Relaxed structures from a DFT study of interstitial O in a stack of amorphous HfO2 between W(110) electrodes with 6.2 more O per nm²

They can include metastable forms and reference structures, such as a clean host or a free molecule. Learned potentials proposed many of the starting structures, and made any amorphous part.

A periodic cell (Hf52O118W80), relaxed in HSE06:
250
Lattice="10.3903 0 0 -0.9665 10.9352 0 -1.0394 0.0606 28.8357" pbc="T T T"
W 7.814 2.592 0.03
W 5.098 3.385 0.029
W 7.631 5.39 0.009
W 2.446 6.724 0.01
W 7.072 10.838 0.045
W 0.072 2.057 0.074
W 2.469 4.08 0.085
W -0.162 4.836 0.356
W 3.205 10.609 2.148
W 1.518 0.34 2.201
W 9.267 1.021 2.238
W 6.589 1.701 2.242
W 3.939 2.383 2.181
W 6.381 4.421 2.225
W 3.71 5.112 2.238
W 8.756 6.533 2.237
W 6.127 7.161 2.18
W 3.48 7.875 2.181
W 0.806 8.551 2.157
W 8.535 9.215 2.188
W 5.888 9.899 2.164
W 1.302 3.041 2.263
W 9.008 3.732 2.291
W 1.062 5.838 2.284
W 5.369 0.702 4.426
W 4.912 6.173 4.431
W 7.333 8.215 4.437
W 4.651 8.915 4.412
W 2 9.584 4.448
W -0.653 10.26 4.447
W 2.72 1.366 4.469
W 0.063 2.05 4.496
W 7.798 2.734 4.474
W 5.133 3.43 4.464
W 2.49 4.108 4.456
W -0.184 4.786 4.471
W 7.548 5.472 4.458
W 2.259 6.856 4.463
W -0.419 7.53 4.462
W 7.08 10.94 4.458
W 3.471 7.876 6.643
W 5.881 9.891 6.623
W 9.273 0.998 6.726
W 6.583 1.702 6.658
W 3.907 2.397 6.696
W 1.264 3.068 6.746
W 8.996 3.779 6.734
W 6.355 4.431 6.687
W 3.712 5.1 6.688
W 0.995 5.798 6.654
W 6.121 7.176 6.658
W 0.782 8.575 6.662
W 8.528 9.202 6.707
W 3.201 10.594 6.708
W 1.521 0.318 6.759
W 8.78 6.48 6.756
W 2.177 6.858 8.587
W 5.433 0.71 8.713
W 4.94 6.151 8.814
W 7.078 10.922 8.828
W 7.861 2.721 8.854
W 5.222 3.292 8.932
W 2.515 4.144 8.858
W -0.334 7.407 8.916
W 7.332 8.172 8.898
W 4.769 8.8 8.901
W -0.512 10.146 8.915
W 0.207 2.121 8.97
W 7.494 5.464 9.017
W 2.104 9.594 9.014
W 2.848 1.395 9.11
W -0.102 4.686 9.21
O 3.225 5.865 10.104
O 7.974 9.694 10.202
O 5.383 10.399 10.164
O 0.972 0.741 10.269
O 5.736 4.92 10.329
O 8.359 1.335 10.422
O 3.556 3.203 10.367
O 8.254 4.102 10.366
O 8.049 6.949 10.406
O 3.438 8.683 10.52
O 0.268 3.25 10.738
O 3.277 0.109 10.791
O 0.127 6.249 10.756
Hf 1.804 7.561 11.366
Hf 6.872 2.783 11.529
Hf 4.101 4.889 11.787
O 0.071 8.575 11.826
Hf 3.959 10.367 11.862
Hf 7.059 10.574 11.888
Hf 0.607 10.535 11.955
O 6.33 0.942 12.125
Hf 9.128 7.153 12.169
O -0.42 0.176 12.431
Hf 0.024 2.374 12.514
O 5.533 9.194 12.467
O 2.611 6.171 12.579
O 2.397 9.174 12.725
O 8.381 2.505 12.838
O 5.575 3.661 12.758
O 1.858 1.498 12.863
O 7.975 8.809 12.876
O 5.187 6.119 13.139
O 3.12 3.843 13.259
O 0.096 6.448 13.546
O 4.279 0.327 13.726
O 0.081 3.976 13.749
O 7.875 6.385 13.654
Hf 6.241 7.785 13.753
O 0.358 9.881 14.09
O 7.838 0.082 14.183
Hf 1.752 5.166 14.165
Hf 3.267 2.047 14.263
O -0.312 1.397 14.545
Hf 8.801 10.163 14.523
Hf 5.491 4.711 14.645
Hf 2.281 9.732 14.724
O 7.391 4.034 14.84
Hf 8.13 2.131 14.86
Hf 9.209 5.469 14.926
O 4.601 8.66 14.919
O 7.248 8.804 15.302
O 4.792 2.895 15.428
O 2.031 3.187 15.522
O 3.561 5.458 15.472
O 2.387 0.679 15.662
O 5.902 6.56 15.749
O 2.262 7.971 15.802
Hf 5.638 10.198 15.821
O 0.736 5.529 15.902
O -0.984 7.502 16.027
O 6.786 1.285 16.151
O 9.298 2.944 16.318
Hf 0.636 1.786 16.351
O 3.576 10.43 16.407
O -1.492 10.817 16.471
Hf 4.032 7.295 16.586
O 8.278 5.47 16.794
Hf 7.526 7.419 16.946
Hf 0.756 7.308 17.166
Hf 2.786 4.275 17.251
Hf 5.48 2.323 17.366
O 6.159 9.154 17.433
O 0.679 9.428 17.392
Hf 2.031 10.941 17.645
O 4.875 4.322 17.671
O 2.683 6.269 17.674
O 0.905 3.313 17.76
O 3.516 2.041 17.916
Hf 9.282 4.154 18.009
O 7.284 3.153 18.128
O 1.111 0.9 18.276
O 0.079 5.735 18.408
Hf -1.111 10.108 18.455
O 5.852 0.638 18.65
O 6.465 6.662 18.618
O 8.572 8.156 18.619
O 4.087 8.445 18.623
O 7.474 10.937 19.023
Hf 6.21 4.721 19.243
O 1.254 7.746 19.198
O 2.421 4.299 19.314
Hf 5.722 9.725 19.411
O -0.777 2.612 19.563
O 8.211 5.046 19.559
O 2.329 10.656 19.554
Hf 7.739 1.842 19.719
Hf 1.388 2.557 19.726
O 5.655 2.82 19.914
Hf 1.201 5.804 20.066
Hf 2.751 8.542 20.153
Hf 7.905 6.977 20.276
O -0.572 9.972 20.344
Hf 4.675 1.11 20.407
O 6.555 8.503 20.84
O 3.034 2.196 20.945
O 4.185 9.904 20.889
O 6.883 0.585 20.999
O -0.507 6.726 21.022
O 6.288 5.513 21.094
O 2.792 6.616 21.08
O 0.749 4.063 21.177
O 0.774 1.48 21.642
O 7.835 2.876 21.603
O 1.779 9.247 21.857
Hf 0.093 10.313 22.089
Hf -0.627 3.022 22.3
O 4.843 1.146 22.475
O 7.735 7.016 22.568
O 4.04 8.138 22.837
Hf 6.905 1.373 22.93
Hf 6.04 8.177 22.942
Hf 3.44 10.093 22.905
Hf 2.406 2.326 22.964
Hf 6.988 4.976 22.966
Hf -0.603 6.836 23.036
O 9.087 4.851 23.081
Hf 3.247 6.225 23.081
O -0.89 8.965 23.218
O 2.609 0.273 23.276
O 8.912 1.316 23.295
O 5.676 10.168 23.365
O 2.963 4.242 23.459
O 5.353 6.159 23.526
O 1.356 6.783 23.548
O 6.314 3.234 23.662
O 0.594 2.668 23.922
O 3.602 10.217 24.931
O 3 2.115 24.997
O 6.09 8.2 25.029
O 0.766 0.168 25.05
O 6.738 1.205 25.115
O -0.881 7.069 25.094
Hf -0.803 1.436 25.206
O 7.203 5.35 25.161
O 3.299 6.387 25.245
O 1.068 9.019 25.235
Hf -0.993 9.206 25.339
O 7.79 10.46 25.292
Hf 2.769 0.082 25.419
O 8.653 3.204 25.488
O 0.91 5.004 25.597
Hf 2.767 4.065 25.676
O 4.791 4.349 25.706
Hf 5.731 10.172 25.673
Hf 6.476 3.165 25.753
Hf 1.385 7.052 25.766
Hf 5.416 6.351 25.876
Hf -1.226 5.12 26.22
O 0.014 6.7 27.308
O 2.771 0.211 27.426
O -0.092 1.048 27.405
O 7.193 4.126 27.392
O 4.707 7.671 27.399
O -0.682 9.164 27.425
O 4.534 10.436 27.444
O 5.179 2.323 27.498
O 2.408 3.024 27.474
O 2.075 8.298 27.495
O 6.96 9.693 27.51
O -0.349 3.83 27.671
W 6.413 8.046 28.745
W 3.69 8.847 28.741
W 4.404 0.665 28.765
W 1.677 1.371 28.752
W 4.058 6.102 28.822
W -1.299 7.532 28.768
W 1.046 9.573 28.762
W -1.701 10.37 28.758
